Relaxed point defects in MgGa2I8 (C2/m)

Each is one defect in a periodic cell, named by the atoms that it adds and removes. Nearby atoms may have rearranged, and its site needn't be the most stable one. Unless it was free, the lattice is the bulk crystal's, which may come from another functional.

One I vacancy (Ga10I39Mg5, charge +1), relaxed in r2SCAN+rVV10:
54
Lattice="0.1252 -8.6817 -6.8386 -14.5222 0 0.2115 -7.0106 4.3409 -13.5715" pbc="T T T"
I -7.991 -2.378 -18.685
I -18.72 -4.354 -18.62
I -11.756 -4.348 -18.569
Ga -9.416 -4.349 -17.711
Ga -5.441 -4.338 -16.699
Ga -11.665 0.001 -16.116
I -9.279 0.024 -15.313
I -5.702 -2.315 -15.212
I -13.037 1.997 -15.165
I -9.446 -4.337 -15.148
I -12.971 -2.022 -15.138
I -16.762 -0.051 -15.064
Mg -14.21 -0.019 -13.46
Mg -6.978 -4.346 -13.39
I -4.473 -4.328 -11.924
I -15.505 -6.654 -11.813
I -8.259 -6.357 -11.821
I -8.255 -2.331 -11.847
I -15.471 -2.027 -11.788
I -11.706 0.018 -11.838
I -15.459 1.982 -11.757
I -8.105 2.369 -11.843
I -11.974 -4.339 -11.708
I -19.22 -0.02 -11.656
Ga -9.612 -4.337 -10.865
Ga -16.829 -0.028 -10.839
Ga -4.542 -4.336 -9.338
Ga -11.795 -0.002 -9.273
I -2.152 -4.328 -8.568
I -9.411 0.003 -8.465
I -13.223 -6.664 -8.363
I -5.91 -6.334 -8.41
I -5.895 -2.327 -8.413
I -5.824 2.322 -8.372
I -9.668 -4.34 -8.305
I -13.156 -1.999 -8.307
I -16.903 0.04 -8.279
I -13.12 2.016 -8.303
Mg -7.119 -4.322 -6.708
Mg -14.366 0.009 -6.633
I -4.585 -4.347 -5.111
I -4.871 0.051 -5.052
I -8.316 -6.336 -4.996
I -8.368 -2.329 -5.012
I -15.65 -1.977 -4.96
I -11.834 -0.015 -4.993
I -12.084 -4.37 -4.865
Ga -2.483 0.032 -4.25
Ga -9.699 -4.339 -4.059
Ga -11.989 -0.004 -2.45
I -2.63 0.019 -1.665
I -13.359 -2.02 -1.526
I -9.667 -0.009 -1.473
Mg -0.14 0.002 -0.22

One I vacancy (Ga10I39Mg5, charge -1), relaxed in r2SCAN+rVV10:
54
Lattice="0.1252 -8.6817 -6.8386 -14.5222 0 0.2115 -7.0106 4.3409 -13.5715" pbc="T T T"
Mg -21.177 -4.365 -20.026
I -8.133 -2.346 -18.735
I -11.87 -4.335 -18.61
I -18.876 -4.353 -18.505
Ga -9.48 -4.349 -17.789
Ga -11.704 0.007 -16.131
Ga -18.343 -4.345 -15.61
I -9.326 -0.034 -15.352
I -9.634 -4.341 -15.232
I -5.88 -2.284 -15.21
I -13.063 -1.996 -15.159
I -13.052 2.01 -15.16
I -16.803 -0.136 -15.101
Mg -7.048 -4.333 -13.771
Mg -14.289 0.011 -13.47
I -8.282 -6.312 -11.909
I -4.508 -4.345 -11.944
I -8.281 -2.342 -11.913
I -11.769 0.01 -11.857
I -8.263 2.32 -11.884
I -15.521 -6.673 -11.785
I -15.511 -1.981 -11.764
I -15.546 2.026 -11.825
I -12.008 -4.324 -11.692
I -19.25 -0.046 -11.635
Ga -9.599 -4.326 -10.928
Ga -16.892 0.033 -10.823
Ga -4.554 -4.306 -9.405
Ga -11.828 -0.001 -9.286
I -2.178 -4.3 -8.565
I -9.455 0.038 -8.491
I -5.892 -6.326 -8.432
I -9.672 -4.319 -8.35
I -5.917 -2.312 -8.423
I -13.156 -6.687 -8.333
I -13.187 -1.997 -8.319
I -16.929 0.132 -8.258
I -13.191 2.007 -8.332
I -6 2.284 -8.345
Mg -7.159 -4.334 -6.766
Mg -14.4 0.007 -6.614
I -8.391 -6.364 -5.081
I -4.645 -4.336 -5.127
I -8.382 -2.355 -5.038
I -15.643 -2.008 -4.961
I -11.895 0.003 -5.022
I -4.828 0.003 -4.969
I -12.115 -4.332 -4.895
Ga -2.456 -0.01 -4.153
Ga -9.739 -4.369 -4.098
Ga -11.953 -0.02 -2.436
I -9.541 -0.022 -1.716
I -2.45 -0.016 -1.611
I -13.268 -2.037 -1.496

One Mg vacancy (Ga10I40Mg4, charge -2), relaxed in r2SCAN+rVV10:
54
Lattice="0.1252 -8.6817 -6.8386 -14.5222 0 0.2115 -7.0106 4.3409 -13.5715" pbc="T T T"
I -8.179 -2.243 -18.68
I -18.956 -4.349 -18.541
I -11.833 -4.346 -18.505
Ga -9.343 -4.331 -17.88
Ga -18.889 -4.321 -16.06
Ga -11.681 0.012 -16.111
I -9.332 0.059 -15.265
I -9.5 -4.329 -15.226
I -5.73 -2.324 -15.232
I -13.039 -1.996 -15.157
I -13.053 2.015 -15.158
I -16.526 -4.327 -15.135
I -16.773 -0.006 -15.091
Mg -7.071 -4.326 -13.671
Mg -14.27 0.01 -13.475
I -8.234 -6.332 -11.884
I -4.519 -4.341 -11.937
I -8.225 -2.321 -11.877
I -15.565 -6.696 -11.816
I -11.946 -4.292 -11.765
I -15.506 -1.999 -11.787
I -11.767 0 -11.839
I -15.518 2.013 -11.798
I -8.289 2.263 -11.83
I -19.235 0.009 -11.602
Ga -9.579 -4.329 -10.929
Ga -16.856 0.011 -10.819
Ga -4.555 -4.352 -9.382
Ga -11.826 -0.008 -9.272
I -2.174 -4.349 -8.601
I -13.118 -6.598 -8.371
I -5.892 -6.353 -8.399
I -9.642 -4.335 -8.362
I -5.9 -2.341 -8.413
I -9.457 -0.04 -8.439
I -5.844 2.359 -8.385
I -13.178 -2.016 -8.322
I -16.889 0 -8.265
I -13.176 1.991 -8.315
Mg -7.139 -4.349 -6.724
Mg -14.337 -0.014 -6.528
I -4.637 -4.333 -5.108
I -4.883 -0.016 -5.065
I -8.359 -6.354 -5.043
I -8.375 -2.343 -5.046
I -15.679 -2.02 -4.972
I -11.906 -0.004 -4.978
I -12.079 -4.398 -4.933
Ga -9.729 -4.351 -4.088
Ga -2.519 -0.021 -4.144
Ga -12.062 -0.001 -2.325
I -9.574 0.013 -1.694
I -2.457 0.006 -1.663
I -13.233 -2.085 -1.527

One Ga vacancy (Ga9I40Mg5, charge -3), relaxed in r2SCAN+rVV10:
54
Lattice="0.1252 -8.6817 -6.8386 -14.5222 0 0.2115 -7.0106 4.3409 -13.5715" pbc="T T T"
Mg -21.041 -4.377 -19.94
I -8.131 -2.356 -18.737
I -11.859 -4.35 -18.601
I -18.85 -4.319 -18.46
Ga -9.462 -4.359 -17.783
Ga -11.683 0.057 -16.088
I -9.272 0.001 -15.39
I -9.639 -4.342 -15.233
I -13.098 -1.921 -15.243
I -5.922 -2.142 -15.137
I -16.823 -0.085 -15.102
I -13.07 2.076 -15.127
I -15.633 -4.344 -14.637
Mg -6.931 -4.332 -13.951
Mg -14.306 0.03 -13.462
I -4.475 -4.343 -11.969
I -8.279 -6.295 -11.919
I -8.273 -2.372 -11.925
I -11.784 -0.079 -11.879
I -8.243 2.309 -11.855
I -15.589 -6.743 -11.76
I -12.02 -4.339 -11.755
I -15.547 2.093 -11.842
I -15.598 -1.886 -11.733
I -19.265 0.022 -11.608
Ga -9.618 -4.332 -10.95
Ga -16.91 0.14 -10.774
Ga -4.565 -4.311 -9.449
Ga -11.815 -0.049 -9.282
I -2.199 -4.323 -8.553
I -9.418 -0.024 -8.528
I -13.197 -6.671 -8.366
I -5.894 -6.331 -8.422
I -9.674 -4.331 -8.354
I -5.921 -2.324 -8.433
I -13.217 1.937 -8.429
I -13.222 -2.061 -8.326
I -6.039 2.142 -8.253
I -16.982 0.161 -8.2
Mg -7.146 -4.341 -6.741
Mg -14.474 0.001 -6.685
I -8.395 -6.372 -5.087
I -4.648 -4.288 -5.12
I -8.411 -2.37 -5.04
I -15.639 -2.057 -4.979
I -11.945 0.022 -5.049
I -12.123 -4.325 -4.93
I -4.823 -0.06 -4.892
Ga -9.764 -4.403 -4.086
Ga -2.433 -0.071 -4.087
Ga -11.986 0.002 -2.458
I -9.565 0.013 -1.758
I -13.269 -2.037 -1.537
I -2.428 -0.099 -1.539

One Ga vacancy (Ga9I40Mg5, charge -2, atomic moments summing to 0.7 μB), relaxed in r2SCAN+rVV10:
54
Lattice="0.1252 -8.6817 -6.8386 -14.5222 0 0.2115 -7.0106 4.3409 -13.5715" pbc="T T T"
I -8.193 -2.388 -18.751
I -11.938 -4.355 -18.572
I -19.112 -4.412 -18.076
Ga -9.544 -4.373 -17.791
Ga -11.723 0.063 -16.109
I -9.313 0.009 -15.42
I -9.593 -4.35 -15.237
I -13.113 -1.922 -15.243
I -5.985 -1.85 -15.13
I -16.813 -0.097 -15.09
I -13.09 2.084 -15.139
I -20.259 2.267 -14.994
I -15.641 -4.374 -14.621
Mg -6.915 -4.036 -13.907
Mg -14.311 0.04 -13.471
Mg -21.345 4.226 -13.122
I -8.14 -6.266 -12.067
I -4.448 -4.289 -12.039
I -8.302 -2.326 -11.924
I -11.79 -0.103 -11.868
I -8.37 2.25 -11.882
I -11.973 -4.422 -11.779
I -15.552 2.1 -11.799
I -15.526 -6.743 -11.699
I -15.57 -1.898 -11.733
I -19.234 0.026 -11.546
Ga -9.567 -4.374 -11.014
Ga -16.861 0.11 -10.738
Ga -4.568 -4.315 -9.499
Ga -11.81 -0.06 -9.275
I -5.744 2.72 -8.683
I -2.203 -4.315 -8.608
I -5.872 -6.351 -8.481
I -5.95 -2.351 -8.472
I -9.403 -0.115 -8.511
I -9.64 -4.443 -8.423
I -13.186 1.927 -8.39
I -13.197 -2.07 -8.301
I -13.12 -6.749 -8.185
I -16.966 0.141 -8.165
Mg -7.143 -4.394 -6.765
Mg -14.46 -0.012 -6.657
I -8.433 -6.425 -5.085
I -4.686 -4.294 -5.143
I -8.42 -2.415 -5.075
I -15.628 -2.077 -4.954
I -11.931 -0.001 -4.99
I -12.119 -4.359 -4.914
I -4.813 -0.043 -4.94
Ga -9.753 -4.425 -4.074
Ga -2.42 -0.075 -4.112
Ga -11.964 -0.063 -2.414
I -9.538 -0.062 -1.735
I -2.462 -0.108 -1.557

One interstitial I atom (Ga10I41Mg5, charge +1), relaxed in r2SCAN+rVV10:
56
Lattice="0.1252 -8.6817 -6.8386 -14.5222 0 0.2115 -7.0106 4.3409 -13.5715" pbc="T T T"
I -17.534 -4.352 -19.96
I -11.9 -4.431 -18.502
I -19.468 -3.783 -17.98
Ga -9.504 -4.367 -17.749
Ga -11.635 -0.027 -16.086
Ga -18.847 -4.281 -15.485
I -16.384 -4.354 -15.259
I -9.241 -0.021 -15.306
I -9.454 -4.332 -15.186
I -12.92 -2.061 -15.086
I -13.022 1.944 -15.116
I -16.752 0.119 -15.006
I -5.665 -2.238 -14.833
Mg -7.037 -4.344 -13.401
Mg -14.183 -0.103 -13.417
I -8.306 -6.374 -11.854
I -8.254 2.345 -11.924
I -15.605 -6.702 -11.849
I -4.519 -4.431 -11.815
I -15.627 -2.064 -11.827
I -11.67 -0.098 -11.842
I -8.297 -2.39 -11.75
I -12.028 -4.405 -11.642
I -19.2 0.368 -11.62
I -15.214 1.867 -11.622
Ga -9.656 -4.394 -10.814
Ga -16.835 0.012 -10.844
Ga -4.538 -4.403 -9.262
Ga -11.814 -0.032 -9.288
I -2.132 -4.348 -8.553
I -13.272 -6.744 -8.423
I -5.898 -2.368 -8.41
I -13.243 -2.019 -8.404
I -9.445 -0.068 -8.437
I -5.903 -6.389 -8.296
I -16.997 -0.027 -8.282
I -13.112 2.003 -8.301
I -9.68 -4.51 -8.246
I -5.854 2.352 -8.247
Mg -14.523 -0.012 -6.767
Mg -7.105 -4.32 -6.686
I -1.343 -6.665 -5.305
I -11.989 0.016 -5.205
I -4.593 -4.289 -5.073
I -8.325 -2.237 -5.097
I -15.683 -2.016 -5.002
I -4.962 -0.038 -5.041
I -12.029 -4.149 -4.856
I -8.205 -6.158 -4.798
Ga -2.562 -0.034 -4.323
Ga -9.665 -4.173 -3.998
Ga -12.166 -0.065 -2.689
I -9.548 -0.162 -2.199
I -2.734 -0.042 -1.746
I -13.426 -2.03 -1.591
Mg -0.36 -0.027 -0.266

One interstitial I atom (Ga10I41Mg5, charge -1), loosely relaxed in r2SCAN+rVV10:
56
Lattice="0.1252 -8.6817 -6.8386 -14.5222 0 0.2115 -7.0106 4.3409 -13.5715" pbc="T T T"
I -18.987 -3.472 -18.768
I -11.986 -4.397 -18.563
Ga -9.6 -4.254 -17.762
Ga -19.031 -4.903 -16.401
Ga -11.613 0.007 -16.165
I -5.936 -2.848 -15.464
I -16.709 -4.552 -15.393
I -12.955 -2.019 -15.251
I -9.239 0.003 -15.329
I -9.679 -4.382 -15.194
I -12.959 1.983 -15.154
I -16.645 0.002 -15.128
Mg -7.141 -4.576 -13.602
Mg -14.079 -0.099 -13.469
I -18.619 -1.471 -12.264
I -15.621 -6.794 -11.957
I -4.629 -5.038 -11.857
I -8.129 -2.441 -11.91
I -11.54 0.031 -11.874
I -8.394 -6.457 -11.787
I -15.432 1.781 -11.846
I -8.234 2.538 -11.838
I -11.906 -4.29 -11.744
I -14.985 -2.161 -11.741
I -19.181 1.668 -11.077
Ga -16.763 -0.316 -10.972
Ga -9.556 -4.357 -10.876
Ga -4.537 -4.49 -9.392
Ga -11.75 -0.022 -9.312
I -2.137 -4.387 -8.644
I -13.29 -6.517 -8.534
I -5.845 -2.407 -8.538
I -9.389 0.063 -8.476
I -16.902 -0.239 -8.39
I -13.225 1.928 -8.406
I -5.909 -6.426 -8.285
I -9.645 -4.285 -8.314
I -13.026 -2.051 -8.297
I -6.052 1.977 -7.989
Mg -7.112 -4.305 -6.762
Mg -14.422 -0.093 -6.728
Mg -14.33 -8.469 -6.587
I -1.338 -6.557 -5.197
I -4.603 -4.383 -5.152
I -8.368 -6.248 -5.059
I -8.242 -2.233 -5.086
I -15.535 -2.104 -4.961
I -4.791 -0.348 -4.964
I -11.941 0.139 -5.047
I -12.024 -3.915 -4.789
Ga -2.415 -0.134 -4.21
Ga -9.633 -4.195 -4.093
Ga -11.994 0.126 -2.473
I -2.477 -0.002 -1.653
I -9.613 0.076 -1.661
I -13.279 -1.861 -1.414

One interstitial Mg atom (Ga10I40Mg6, charge +2), relaxed in r2SCAN+rVV10:
56
Lattice="0.1252 -8.6817 -6.8386 -14.5222 0 0.2115 -7.0106 4.3409 -13.5715" pbc="T T T"
I -8.095 -2.352 -18.716
I -18.839 -4.404 -18.626
I -11.85 -4.324 -18.578
Ga -9.469 -4.356 -17.785
Ga -11.688 0.024 -16.162
Ga -19.092 -4.388 -16.134
I -5.81 -2.291 -15.283
I -9.321 0.026 -15.331
I -9.573 -4.315 -15.209
I -13.036 -1.979 -15.152
I -13.029 2.045 -15.203
I -16.717 -4.176 -15.107
I -16.753 0.068 -15.043
Mg -7.199 -4.401 -13.57
Mg -14.092 0.071 -13.474
Mg -17.908 -2.168 -13.409
I -4.537 -4.397 -11.986
I -8.246 -2.347 -11.888
I -8.242 2.328 -11.913
I -15.469 -6.672 -11.756
I -8.253 -6.379 -11.837
I -11.716 -0.017 -11.83
I -11.959 -4.361 -11.712
I -15.477 -2.036 -11.749
I -19.101 -0.152 -11.716
I -15.44 2.011 -11.749
Ga -9.592 -4.355 -10.877
Ga -16.722 0.062 -10.7
Ga -4.525 -4.251 -9.308
Ga -11.818 0.016 -9.254
I -2.121 -4.261 -8.649
I -5.863 -6.284 -8.459
I -9.437 -0.01 -8.455
I -5.915 -2.273 -8.431
I -5.962 2.341 -8.445
I -13.145 -6.685 -8.311
I -9.657 -4.327 -8.315
I -13.197 -1.985 -8.323
I -13.172 2.013 -8.29
I -16.97 0.076 -8.207
Mg -7.141 -4.338 -6.728
Mg -14.298 0.001 -6.524
I -4.619 -4.347 -5.153
I -8.364 -6.4 -5.022
I -8.413 -2.387 -4.997
I -11.814 -0.037 -4.991
I -4.832 0.04 -5.043
I -15.641 -1.999 -4.942
I -12.156 -4.412 -4.81
Ga -2.461 0.008 -4.197
Ga -9.752 -4.418 -4.146
Ga -11.927 -0.007 -2.432
I -9.555 -0.025 -1.585
I -2.589 0.042 -1.637
I -13.318 -2.006 -1.495
Mg -0.102 0.002 -0.104

One interstitial Mg atom (Ga10I40Mg6, charge +1, atomic moments summing to 0.7 μB), relaxed in r2SCAN+rVV10:
56
Lattice="0.1252 -8.6817 -6.8386 -14.5222 0 0.2115 -7.0106 4.3409 -13.5715" pbc="T T T"
I -18.843 -4.477 -18.699
I -8.077 -2.355 -18.711
I -11.845 -4.332 -18.583
Ga -9.465 -4.354 -17.785
Ga -11.68 0.031 -16.152
Ga -19.089 -4.394 -16.137
I -9.307 0.019 -15.325
I -9.58 -4.296 -15.21
I -5.835 -2.243 -15.189
I -13.049 -1.958 -15.157
I -13.018 2.048 -15.179
I -16.66 -4.143 -15.063
I -16.756 0.102 -15.068
Mg -7.167 -4.404 -13.601
Mg -17.907 -2.169 -13.414
Mg -14.116 0.073 -13.438
I -4.525 -4.431 -11.961
I -8.266 -6.379 -11.86
I -8.231 -2.368 -11.881
I -8.246 2.32 -11.9
I -15.455 -2.082 -11.845
I -19.143 -0.192 -11.762
I -11.705 -0.033 -11.825
I -15.4 2.054 -11.799
I -15.482 -6.655 -11.735
I -11.973 -4.342 -11.718
Ga -9.601 -4.359 -10.887
Ga -16.719 0.064 -10.689
Ga -4.527 -4.245 -9.317
Ga -11.823 0.018 -9.25
I -2.127 -4.227 -8.624
I -9.442 -0.006 -8.454
I -5.863 -6.284 -8.449
I -5.922 -2.267 -8.429
I -6.008 2.292 -8.393
I -13.155 -6.684 -8.327
I -9.66 -4.335 -8.315
I -13.216 -1.982 -8.332
I -13.169 2.024 -8.294
I -16.963 0.136 -8.13
Mg -7.142 -4.336 -6.73
Mg -14.368 0.017 -6.566
I -4.62 -4.333 -5.152
I -8.362 -6.406 -5.032
I -8.411 -2.384 -5.008
I -11.855 -0.035 -5.014
I -4.839 0.029 -4.99
I -15.641 -2 -4.933
I -12.146 -4.439 -4.83
Ga -2.455 0.011 -4.182
Ga -9.745 -4.422 -4.139
Ga -11.942 -0.013 -2.447
I -9.559 -0.024 -1.633
I -2.54 0.037 -1.616
I -13.32 -2.025 -1.524
Mg -0.03 -0.015 -0.059

One interstitial Ga atom (Ga11I40Mg5, charge +3), relaxed in r2SCAN+rVV10:
56
Lattice="0.1252 -8.6817 -6.8386 -14.5222 0 0.2115 -7.0106 4.3409 -13.5715" pbc="T T T"
I -18.78 -4.467 -18.618
I -11.826 -4.296 -18.612
I -8.009 -2.374 -18.649
Ga -9.459 -4.359 -17.781
Ga -19.128 -4.387 -16.158
Ga -11.696 0.028 -16.179
I -5.744 -2.24 -15.252
I -9.335 0.044 -15.339
I -9.604 -4.298 -15.206
I -13.048 -1.984 -15.166
I -13.05 2.049 -15.222
I -16.749 -4.123 -15.031
I -16.792 -0.022 -15.006
Mg -7.273 -4.403 -13.571
Mg -14.026 0.07 -13.476
Ga -17.903 -2.179 -13.406
I -4.49 -4.309 -12.02
I -8.23 -2.342 -11.88
I -8.247 2.316 -11.911
I -8.23 -6.379 -11.813
I -15.547 -2.092 -11.772
I -19.05 -0.226 -11.795
I -11.692 -0.033 -11.839
I -15.399 1.977 -11.755
I -15.397 -6.625 -11.741
I -11.941 -4.371 -11.707
Ga -9.581 -4.353 -10.862
Ga -16.673 0.065 -10.665
Ga -4.502 -4.179 -9.259
Ga -11.837 0.023 -9.265
I -5.851 -6.235 -8.513
I -16.619 -4.226 -8.425
I -5.927 -2.22 -8.427
I -13.288 -1.959 -8.392
I -9.471 -0.043 -8.43
I -6.01 2.38 -8.445
I -13.12 -6.726 -8.287
I -9.654 -4.348 -8.301
I -13.173 2.025 -8.289
I -17.027 0.139 -8.206
Mg -7.141 -4.337 -6.731
Mg -14.255 0.016 -6.488
I -4.621 -4.327 -5.17
I -4.799 0.177 -5.088
I -8.346 -6.454 -5.037
I -11.782 -0.075 -4.986
I -8.43 -2.441 -4.947
I -15.669 -1.954 -4.95
I -12.174 -4.44 -4.821
Ga -9.77 -4.496 -4.191
Ga -2.44 0.081 -4.2
Ga -11.958 -0.074 -2.429
I -2.613 0.084 -1.643
I -13.39 -2.049 -1.504
I -9.597 -0.168 -1.544
Mg -0.148 -0.015 -0.135

One interstitial Ga atom (Ga11I40Mg5, charge +2, atomic moments summing to 0.7 μB), relaxed in r2SCAN+rVV10:
56
Lattice="0.1252 -8.6817 -6.8386 -14.5222 0 0.2115 -7.0106 4.3409 -13.5715" pbc="T T T"
I -8.082 -2.357 -18.708
I -18.847 -4.447 -18.614
I -11.85 -4.309 -18.594
Ga -9.477 -4.349 -17.78
Ga -11.681 0.033 -16.165
Ga -19.089 -4.396 -16.117
I -5.844 -2.306 -15.3
I -9.315 0.037 -15.331
I -9.589 -4.311 -15.205
I -13.029 -1.97 -15.157
I -13.024 2.05 -15.202
I -16.696 -4.226 -15.122
I -16.743 0.075 -15.064
Mg -7.21 -4.4 -13.58
Mg -14.08 0.07 -13.465
Ga -17.905 -2.174 -13.408
I -4.541 -4.408 -11.966
I -8.249 -2.353 -11.886
I -8.267 2.325 -11.906
I -15.444 -6.636 -11.754
I -8.26 -6.382 -11.837
I -11.702 -0.017 -11.832
I -15.423 2.008 -11.756
I -11.964 -4.367 -11.715
I -15.439 -2.027 -11.737
I -19.108 -0.118 -11.7
Ga -9.597 -4.359 -10.876
Ga -16.715 0.062 -10.706
Ga -4.535 -4.246 -9.301
Ga -11.814 0.013 -9.258
I -2.132 -4.233 -8.631
I -5.87 -6.283 -8.452
I -5.931 -2.265 -8.435
I -9.441 -0.026 -8.443
I -5.982 2.338 -8.439
I -13.143 -6.709 -8.3
I -9.664 -4.357 -8.316
I -13.208 -1.979 -8.328
I -13.15 2.02 -8.292
I -16.965 0.106 -8.21
Mg -7.14 -4.336 -6.732
Mg -14.296 0.022 -6.527
I -4.614 -4.315 -5.153
I -4.824 0.093 -5.05
I -8.349 -6.409 -5.035
I -8.404 -2.389 -5.007
I -11.815 -0.059 -4.989
I -15.648 -1.963 -4.94
I -12.141 -4.435 -4.823
Ga -9.736 -4.426 -4.155
Ga -2.453 0.055 -4.199
Ga -11.95 -0.045 -2.428
I -9.576 -0.086 -1.588
I -2.582 0.069 -1.637
I -13.351 -2.039 -1.499
Mg -0.105 -0.017 -0.097

I in place of one Mg atom (Ga10I41Mg4, charge +1), relaxed in r2SCAN+rVV10:
55
Lattice="0.1252 -8.6817 -6.8386 -14.5222 0 0.2115 -7.0106 4.3409 -13.5715" pbc="T T T"
I -8.077 -2.409 -18.699
I -11.816 -4.481 -18.574
I -18.893 -4.305 -18.447
Ga -9.497 -4.16 -17.667
Ga -11.817 -0.039 -16.165
Ga -18.859 -4.278 -15.959
I -9.471 -0.043 -15.279
I -5.769 -2.3 -15.207
I -13.18 -2.031 -15.215
I -16.828 -0.109 -15.222
I -13.181 1.97 -15.237
I -16.51 -4.307 -15.055
I -9.548 -4.231 -15.133
I -19.448 2.039 -14.761
I -7.5 3.122 -14.189
Mg -6.924 -4.301 -13.538
Mg -14.366 -0.007 -13.501
I -11.866 -0.062 -11.97
I -8.239 -6.318 -11.938
I -4.436 -4.331 -11.915
I -8.233 -2.328 -11.876
I -15.608 1.991 -11.832
I -15.539 -6.646 -11.736
I -11.989 -4.335 -11.734
I -15.49 -2.004 -11.742
I -8.382 1.958 -11.587
I -19.252 -0.115 -11.455
Ga -9.603 -4.338 -10.951
Ga -16.838 -0.026 -10.749
Ga -4.522 -4.267 -9.363
Ga -11.948 0.208 -9.446
I -9.361 0.48 -8.953
I -5.952 -6.277 -8.498
I -2.16 -4.281 -8.493
I -13.17 -6.84 -8.38
I -9.646 -4.286 -8.39
I -5.911 -2.3 -8.395
I -5.818 2.378 -8.354
I -12.936 -1.861 -8.272
I -13.203 2.127 -8.304
I -16.825 -0.015 -8.177
Mg -7.13 -4.33 -6.738
Mg -14.351 0.047 -6.53
I -8.412 -6.361 -5.111
I -4.634 -4.4 -5.148
I -8.435 -2.342 -5.105
I -4.918 -0.019 -5.082
I -12.206 -4.384 -4.991
I -11.818 -0.111 -4.944
I -15.579 -1.928 -4.67
Ga -9.812 -4.372 -4.257
Ga -2.572 0.064 -4.214
Ga -11.712 0.083 -2.375
I -9.302 0.142 -1.708
I -2.966 0.269 -1.637

I in place of one Mg atom (Ga10I41Mg4, charge +3), relaxed in r2SCAN+rVV10:
55
Lattice="0.1252 -8.6817 -6.8386 -14.5222 0 0.2115 -7.0106 4.3409 -13.5715" pbc="T T T"
I -11.808 -4.458 -18.635
I -18.881 -4.409 -18.496
I -8.182 -2.366 -18.504
Ga -9.593 -4.319 -17.514
Ga -11.729 -0.098 -16.181
Ga -19.035 -4.416 -15.832
I -9.281 -0.126 -15.475
I -16.566 -4.356 -15.439
I -5.809 -2.4 -15.152
I -13.081 -2.099 -15.239
I -13.015 1.927 -15.194
I -9.588 -4.319 -14.996
I -16.795 -0.022 -14.994
I -7.049 4.046 -13.578
Mg -14.269 -0.077 -13.502
Mg -6.973 -4.407 -13.353
I -11.727 -0.112 -12.03
I -15.516 -6.644 -11.903
I -4.481 -4.329 -11.868
I -8.273 -6.411 -11.762
I -8.296 -2.398 -11.805
I -15.51 -2.062 -11.795
I -15.461 1.97 -11.824
I -19.257 0.022 -11.663
I -12.047 -4.443 -11.568
I -8.301 2.126 -11.463
Ga -16.855 -0.024 -10.905
Ga -9.628 -4.399 -10.824
Ga -11.872 0.162 -9.513
Ga -4.551 -4.344 -9.299
I -9.335 0.371 -8.915
I -2.15 -4.447 -8.551
I -13.167 -6.64 -8.54
I -13.155 2.123 -8.453
I -5.951 -6.338 -8.377
I -5.872 -2.301 -8.377
I -12.97 -1.888 -8.395
I -9.68 -4.266 -8.267
I -16.907 -0.019 -8.338
I -5.856 2.235 -8.225
Mg -14.416 0.068 -6.843
Mg -7.161 -4.295 -6.725
I -4.658 -4.397 -5.161
I -11.848 0.072 -5.199
I -15.636 -2.018 -5.149
I -8.594 -6.245 -5.045
I -8.357 -2.22 -5.017
I -4.839 -0.01 -4.724
I -12.201 -3.962 -4.482
Ga -2.358 -0.012 -4.382
Ga -9.649 -4.167 -3.946
Ga -11.846 0.111 -2.67
I -13.226 -2.144 -1.899
I -2.574 -0.135 -1.722
I -9.612 -0.03 -1.585

I in place of one Mg atom (Ga10I41Mg4, charge -1), loosely relaxed in r2SCAN+rVV10:
55
Lattice="0.1252 -8.6817 -6.8386 -14.5222 0 0.2115 -7.0106 4.3409 -13.5715" pbc="T T T"
I -18.992 -4.424 -18.581
I -8.043 -2.216 -18.502
I -11.717 -4.307 -18.351
Ga -9.325 -4.131 -17.523
Ga -18.852 -4.287 -16.102
Ga -11.667 -0.068 -16.12
I -16.467 -4.276 -15.264
I -9.316 -0.218 -15.296
I -5.659 -2.319 -15.182
I -13.048 -2.038 -15.148
I -16.694 -0.03 -15.095
I -12.932 1.997 -15.141
I -9.487 -4.312 -14.948
I -8.729 3.184 -13.757
Mg -6.935 -4.295 -13.527
Mg -14.203 -0.002 -13.478
I -15.562 -6.588 -12.077
I -4.419 -4.352 -11.884
I -11.658 0.009 -11.854
I -15.496 2.002 -11.861
I -8.176 -6.311 -11.82
I -8.146 -2.307 -11.779
I -15.442 -2.019 -11.807
I -11.909 -4.292 -11.715
I -19.209 -0.039 -11.641
I -8.151 2.207 -11.184
Ga -9.541 -4.316 -10.868
Ga -16.82 -0.013 -10.891
Ga -4.557 -4.28 -9.33
Ga -11.764 -0.039 -9.29
I -2.187 -4.189 -8.502
I -13.309 -6.792 -8.434
I -6 -6.242 -8.391
I -5.934 -2.29 -8.426
I -13.143 -2.036 -8.355
I -13.105 1.988 -8.395
I -9.678 -4.334 -8.314
I -9.427 -0.085 -8.347
I -16.83 0.002 -8.339
I -5.709 2.398 -8.29
Mg -7.175 -4.27 -6.688
Mg -14.259 -0.002 -6.628
I -5.04 -0.041 -5.305
I -4.613 -4.315 -5.113
I -8.288 -6.365 -5.049
I -11.998 -4.523 -5.039
I -8.385 -2.329 -4.983
I -11.88 0.039 -5.044
I -15.675 -1.924 -4.934
Ga -2.627 0.119 -4.642
Ga -9.694 -4.399 -4.079
Ga -12.049 -0.065 -2.395
I -2.885 0.61 -2.149
I -13.046 -2.289 -1.741
I -9.592 0.074 -1.694
